Mn6C (P-31m)

This crystal was built from Hf6C (P-31m; itself a constructed crystal) by replacing Hf by Sc, then replacing Sc by Zr, then replacing Zr by Mn.

Our DFT code relaxed the cell in PBEsol, with our DFT code's soft PAW datasets, plane waves to 420 eV, Gaussian smearing of 0.1 eV. A copy was also relaxed with the machine-learned potential MACE-MPA-0, r2SCAN (VASP) and MS-PBEl (VASP).

Computing times, on virtual CPUs of a shared AMD EPYC server
Method | k-points | One run
PBEsol (our DFT code) | 7×7×7 | 14 s on 1 CPU
r2SCAN (VASP) | 7×7×7 | not given
MS-PBEl (VASP) | 7×7×7 | not given
HSE06 (our DFT code) | 6×6×6 | 43 s on 2 CPUs
HSEsol (our DFT code) | 6×6×6 | 44 s on 2 CPUs
RPA@r2SCAN (VASP) | n/a | not given
MACE-MPA-0 | n/a | under 1 s on 1 CPU
One run is the wall time to compute the 7-atom cell from scratch, at fixed geometry with those k-points, plus any analysis of its bands, orbitals and charges, which differs between methods. The RPA's time for a cell covers about twenty starts of its program, on the primitive cell and several k-meshes, which count as one run.

The properties listed below are for a state with no moment on Mn. The formation energy's elemental references include diamond-cubic C and antiferromagnetic fcc Mn. MS-PBEl is a meta-GGA “made simple”, meant for molecules on metals. The density of states is a broadened average over interpolated bands, and can be 20% or more from the value at the Fermi level itself.

Property | PBEsol | MACE-MPA-0 | r2SCAN | MS-PBEl
Formation energy (eV/atom) | −0.064 | −0.041 | 0.412 | 0.234
Volume per atom (Å³) | 9.76 | 10.48 | 9.87 | 9.80
Bulk modulus (GPa) | 310 | 164 | 307 | n/a
Density of states at E_F (states/eV per atom) | 1.01 | n/a | 1.00 | 0.99
Shear modulus (GPa) | 166 | 83 | 157 | n/a
Debye temperature from elasticity (K) | 692 | 497 | 676 | n/a
Highest phonon at Γ (cm⁻¹) | 762 | 605 | 746 | n/a

It has no band gap in PBEsol, and the states at the Fermi level are mainly Mn d.

At 0 K, PBEsol finds no imaginary vibration at the zone centre. The RPA's numerical error is about 5 meV per atom in a crystal with a clear gap and 15 in one without, or at times three times that, so it doesn't resolve smaller differences. Its formation energies count from magnetic elements whose own energies can be 0.1 to 0.2 eV per atom off. In RPA@r2SCAN (VASP), at the PBEsol geometry and so with some strain energy, this crystal's formation energy from the elements is 0.000 eV/atom.

The crystal is trigonal, P-31m (No. 162), with a = 4.413 Å, c = 4.050 Å. Its sites are C 1a (0, 0, 0); Mn 6k (0, 0.3492, 0.259).